Relaxed point defects in Ni7Si2Al6 (R-3m)

Each is one defect in a periodic cell, named by the atoms that it adds and removes. Nearby atoms may have rearranged, and its site needn't be the most stable one. Unless it was free, the lattice is the bulk crystal's, which may come from another functional.

One interstitial He atom (Al24HeNi28Si8), relaxed in r2SCAN with the lattice free:
61
Lattice="7.9716 -4.6024 3.2906 7.9716 4.6024 -3.2906 0 9.2048 3.2906" pbc="T T T"
Si 7.97 4.605 -0.848
Ni 3.986 0.016 -0.009
Ni 5.983 3.446 -0.024
Ni 9.952 3.461 -0.038
Ni 7.981 6.905 -0.024
Si 11.957 2.303 0.744
Al 7.971 2.235 0.788
Si 3.986 2.305 0.801
Al 5.965 5.763 0.804
Al 10.023 5.789 0.788
Si 7.97 9.206 0.801
Ni 1.994 1.151 1.622
Ni 5.978 1.151 1.622
Ni 9.963 1.152 1.622
Ni 13.951 1.152 1.622
Ni 3.986 4.603 1.621
Ni 7.971 4.604 1.622
Ni 11.957 4.606 1.622
Ni 5.98 8.057 1.621
Ni 9.965 8.057 1.622
Ni 7.973 11.508 1.622
Si 7.973 0.003 2.443
Al 11.957 0.018 2.439
Al 9.978 3.445 2.439
Al 13.936 3.445 2.439
Si 11.957 6.903 2.443
Al 3.986 0.067 2.46
Al 2.051 3.419 2.456
Al 5.92 3.419 2.456
Si 3.986 6.905 2.499
Al 7.972 6.973 2.456
Al 6.037 10.324 2.456
Al 9.908 10.325 2.46
Ni 9.96 -1.157 3.267
Ni 5.991 -1.142 3.253
Ni 7.962 2.303 3.267
He 11.957 2.303 3.267
Ni 1.981 5.748 3.281
Ni 5.991 5.748 3.281
Ni 9.96 5.763 3.267
Ni 13.955 5.763 3.267
Ni 11.957 9.193 3.253
Al 7.972 -2.367 4.078
Al 5.92 1.187 4.078
Al 9.978 1.161 4.095
Al 3.986 4.539 4.074
Si 7.973 4.603 4.091
Al 11.957 4.588 4.095
Al 1.937 8.088 4.074
Al 6.035 8.088 4.074
Al 9.906 8.089 4.078
Al 14.009 8.089 4.078
Ni 7.971 0.002 4.912
Ni 5.978 3.455 4.912
Ni 9.963 3.454 4.912
Ni 3.986 6.905 4.912
Ni 7.97 6.905 4.912
Ni 11.957 6.905 4.912
Al 7.971 2.371 5.746
Al 9.906 5.721 5.746
Al 6.035 5.722 5.751
